Relaxed structures from a DFT study of the etch step CHF3(g) → CF2 (near the surface, with no covalent bond to it) + F (on 1 Hf) + H (on 1 O) (CHF3 breaking its C-F bond) on bare amorphous HfO2

They can include metastable forms and reference structures, such as a clean host or a free molecule. Learned potentials proposed many of the starting structures, and made any amorphous part.

A slab (CF3H7Hf28O59), relaxed in r2SCAN+rVV10 with the first 49 atoms held:
98
Lattice="11.0452 0 0 -0.3012 10.8186 0 0 0 27.5" pbc="T T F"
H 3.936 6.808 6
O 4.147 7.473 6.655
H 0.503 1.544 7.021
H 2.618 3.776 7.005
O 1.034 0.885 7.479
O 1.971 3.436 7.627
H 6.892 8.544 7.691
O 1.544 9.102 7.869
O 9.528 8.735 8.066
Hf 3.057 7.979 8.209
H 4.377 10.627 8.22
O 2.018 6.307 8.3
O 4.565 9.685 8.312
O 6.901 8.257 8.61
Hf -0.088 9.996 8.559
O 10.165 4.413 8.75
Hf 2.333 1.742 8.914
O 4.261 1.958 8.916
Hf 1.026 4.792 8.981
H 6.879 6.044 8.958
O 9.872 0.572 9.287
O 6.962 5.309 9.578
O 7.571 2.533 9.751
Hf 8.725 8.243 9.782
O 1.72 0.124 9.932
Hf 5.617 9.168 10.042
O 1.548 3.061 10.13
Hf 8.717 4.309 10.109
O 3.958 7.954 10.117
Hf 5.618 2.347 10.356
O 9.403 6.454 10.389
O 10.53 9.066 10.431
O 5.564 0.263 10.567
Hf 8.797 1.012 10.78
O 7.66 9.826 10.836
O 0.983 5.385 10.872
O 5.046 4.194 10.951
O 6.887 7.56 10.973
O 9.74 2.813 11.215
Hf 6.206 5.764 11.69
O 1.466 8.172 11.661
Hf 0.733 10.249 11.7
Hf -0.152 6.857 11.828
Hf 0.517 3.438 11.92
O 7.726 4.499 11.956
O 4.279 2.079 12.061
O 6.846 1.814 12.203
Hf 3.387 7.977 12.179
O 5.192 9.052 12.168
O 9.952 0.175 12.288
O 4.138 6.125 12.34
O 0.988 1.497 12.374
O 2.827 10.194 12.506
Hf 5.123 0.284 12.629
O 10.293 5.046 12.59
Hf 3.973 3.952 12.741
Hf 7.381 8.721 12.75
O 9.42 8.082 12.851
O 2.002 4.163 13.196
O 6.749 6.896 13.415
O 5.719 4.432 13.648
O 6.67 10.439 13.578
Hf 7.408 3.094 13.65
O 0.486 9.9 13.771
O 0.487 6.827 13.888
Hf 10.746 1.031 14.024
O -0.08 3.12 14.209
O 3.061 8.139 14.258
O 8.75 1.656 14.402
O 4.458 0.293 14.507
O 3.752 2.962 14.597
Hf 10.315 5.116 14.571
O 8.342 4.691 14.703
Hf 10.239 8.564 14.803
O 7.924 8.666 14.941
Hf 2.345 10.182 14.871
O 1.541 1.246 15.087
Hf 1.877 3.308 15.102
O 6.27 2.461 15.185
Hf 7.536 6.524 15.205
Hf 1.965 6.8 15.286
Hf 7.648 10.774 15.272
O 9.682 10.44 15.444
O 3.364 5.318 15.597
O 9.547 6.769 15.613
Hf 5.048 4.186 15.813
O 0.853 5.017 15.797
O 1.002 8.451 15.931
Hf 4.955 1.087 16.314
O 6.243 5.724 16.364
O 6.644 0.123 16.694
O 3.077 10.682 16.663
O 4.566 2.849 17.177
F 1.539 2.899 17.366
H 2.002 0.918 17.638
F 0.037 1.387 17.844
C 1.317 1.669 18.046
F 1.511 1.942 19.32

A slab (CF3H7Hf28O59), relaxed in r2SCAN+rVV10 with the first 49 atoms held:
98
Lattice="11.0452 0 0 -0.3012 10.8186 0 0 0 27.5" pbc="T T F"
H 3.936 6.808 6
O 4.147 7.473 6.655
H 0.503 1.544 7.021
H 2.618 3.776 7.005
O 1.034 0.885 7.479
O 1.971 3.436 7.627
H 6.892 8.544 7.691
O 1.544 9.102 7.869
O 9.528 8.735 8.066
Hf 3.057 7.979 8.209
H 4.377 10.627 8.22
O 2.018 6.307 8.3
O 4.565 9.685 8.312
O 6.901 8.257 8.61
Hf -0.088 9.996 8.559
O 10.165 4.413 8.75
Hf 2.333 1.742 8.914
O 4.261 1.958 8.916
Hf 1.026 4.792 8.981
H 6.879 6.044 8.958
O 9.872 0.572 9.287
O 6.962 5.309 9.578
O 7.571 2.533 9.751
Hf 8.725 8.243 9.782
O 1.72 0.124 9.932
Hf 5.617 9.168 10.042
O 1.548 3.061 10.13
Hf 8.717 4.309 10.109
O 3.958 7.954 10.117
Hf 5.618 2.347 10.356
O 9.403 6.454 10.389
O 10.53 9.066 10.431
O 5.564 0.263 10.567
Hf 8.797 1.012 10.78
O 7.66 9.826 10.836
O 0.983 5.385 10.872
O 5.046 4.194 10.951
O 6.887 7.56 10.973
O 9.74 2.813 11.215
Hf 6.206 5.764 11.69
O 1.466 8.172 11.661
Hf 0.733 10.249 11.7
Hf -0.152 6.857 11.828
Hf 0.517 3.438 11.92
O 7.726 4.499 11.956
O 4.279 2.079 12.061
O 6.846 1.814 12.203
Hf 3.387 7.977 12.179
O 5.192 9.052 12.168
O 9.952 0.186 12.288
O 4.151 6.131 12.33
O 0.996 1.498 12.379
O 2.823 10.185 12.515
Hf 5.119 0.287 12.632
O 10.301 5.055 12.604
Hf 3.985 3.96 12.731
O 9.423 8.085 12.848
Hf 7.381 8.723 12.752
O 2.011 4.157 13.169
O 6.756 6.895 13.415
Hf 7.419 3.097 13.648
O 5.735 4.431 13.634
O 6.666 10.443 13.579
O 0.474 9.923 13.763
O 0.499 6.819 13.924
Hf 10.75 1.041 14.031
O -0.07 3.131 14.187
O 3.056 8.121 14.27
O 8.752 1.661 14.406
O 4.442 0.295 14.507
O 3.779 2.924 14.542
Hf 10.337 5.126 14.59
O 8.359 4.698 14.7
Hf 10.238 8.572 14.803
O 7.916 8.668 14.942
Hf 2.32 10.171 14.867
Hf 1.914 3.325 15.039
O 1.546 1.273 15.12
O 6.281 2.472 15.199
Hf 7.538 6.522 15.205
Hf 7.638 10.781 15.273
O 3.359 5.261 15.44
Hf 1.994 6.806 15.35
O 9.672 10.449 15.445
O 9.55 6.776 15.629
Hf 5.054 4.162 15.776
O 0.874 4.969 15.842
O 0.986 8.524 15.896
Hf 4.909 1.064 16.316
O 6.227 5.713 16.344
O 6.624 0.136 16.691
O 3.102 10.581 16.666
O 4.462 2.846 17.124
F 2.766 7.141 17.472
H 2.446 9.131 17.876
C 2.414 8.177 18.409
F 1.228 7.838 18.875
F 3.315 8.071 19.364

A slab (CF3H7Hf28O59), relaxed in r2SCAN+rVV10 with the first 49 atoms held:
98
Lattice="11.0452 0 0 -0.3012 10.8186 0 0 0 27.5" pbc="T T F"
H 3.936 6.808 6
O 4.147 7.473 6.655
H 0.503 1.544 7.021
H 2.618 3.776 7.005
O 1.034 0.885 7.479
O 1.971 3.436 7.627
H 6.892 8.544 7.691
O 1.544 9.102 7.869
O 9.528 8.735 8.066
Hf 3.057 7.979 8.209
H 4.377 10.627 8.22
O 2.018 6.307 8.3
O 4.565 9.685 8.312
O 6.901 8.257 8.61
Hf -0.088 9.996 8.559
O 10.165 4.413 8.75
Hf 2.333 1.742 8.914
O 4.261 1.958 8.916
Hf 1.026 4.792 8.981
H 6.879 6.044 8.958
O 9.872 0.572 9.287
O 6.962 5.309 9.578
O 7.571 2.533 9.751
Hf 8.725 8.243 9.782
O 1.72 0.124 9.932
Hf 5.617 9.168 10.042
O 1.548 3.061 10.13
Hf 8.717 4.309 10.109
O 3.958 7.954 10.117
Hf 5.618 2.347 10.356
O 9.403 6.454 10.389
O 10.53 9.066 10.431
O 5.564 0.263 10.567
Hf 8.797 1.012 10.78
O 7.66 9.826 10.836
O 0.983 5.385 10.872
O 5.046 4.194 10.951
O 6.887 7.56 10.973
O 9.74 2.813 11.215
Hf 6.206 5.764 11.69
O 1.466 8.172 11.661
Hf 0.733 10.249 11.7
Hf -0.152 6.857 11.828
Hf 0.517 3.438 11.92
O 7.726 4.499 11.956
O 4.279 2.079 12.061
O 6.846 1.814 12.203
Hf 3.387 7.977 12.179
O 5.192 9.052 12.168
O 9.948 0.173 12.289
O 4.138 6.122 12.342
O 0.984 1.496 12.368
O 2.83 10.192 12.489
Hf 5.108 0.277 12.627
O 10.293 5.046 12.589
Hf 3.977 3.949 12.741
Hf 7.381 8.724 12.749
O 9.42 8.081 12.852
O 2.007 4.157 13.198
O 6.749 6.898 13.414
Hf 7.412 3.092 13.648
O 5.721 4.436 13.648
O 6.663 10.438 13.58
O 0.484 9.902 13.774
O 0.49 6.825 13.888
Hf 10.745 1.029 14.021
O -0.083 3.12 14.199
O 3.061 8.14 14.259
O 8.749 1.655 14.402
O 4.447 0.308 14.506
O 3.757 2.967 14.614
Hf 10.317 5.118 14.569
O 8.344 4.694 14.701
Hf 10.243 8.569 14.804
O 7.925 8.668 14.941
Hf 2.34 10.198 14.91
O 1.541 1.252 15.074
Hf 1.874 3.302 15.096
O 6.275 2.471 15.185
Hf 7.544 6.531 15.201
Hf 1.97 6.804 15.287
Hf 7.643 10.775 15.27
O 9.679 10.443 15.448
O 3.371 5.325 15.625
O 9.552 6.771 15.613
Hf 5.065 4.203 15.804
O 0.853 5.006 15.795
O 1.002 8.448 15.934
Hf 4.945 1.095 16.315
O 6.251 5.737 16.366
O 6.633 0.128 16.689
O 3.097 10.685 16.672
O 4.61 2.879 17.203
F 1.645 2.826 17.386
C 2.099 3.318 18.629
H 3.174 3.14 18.658
F 1.78 4.602 18.668
F 1.404 2.663 19.539
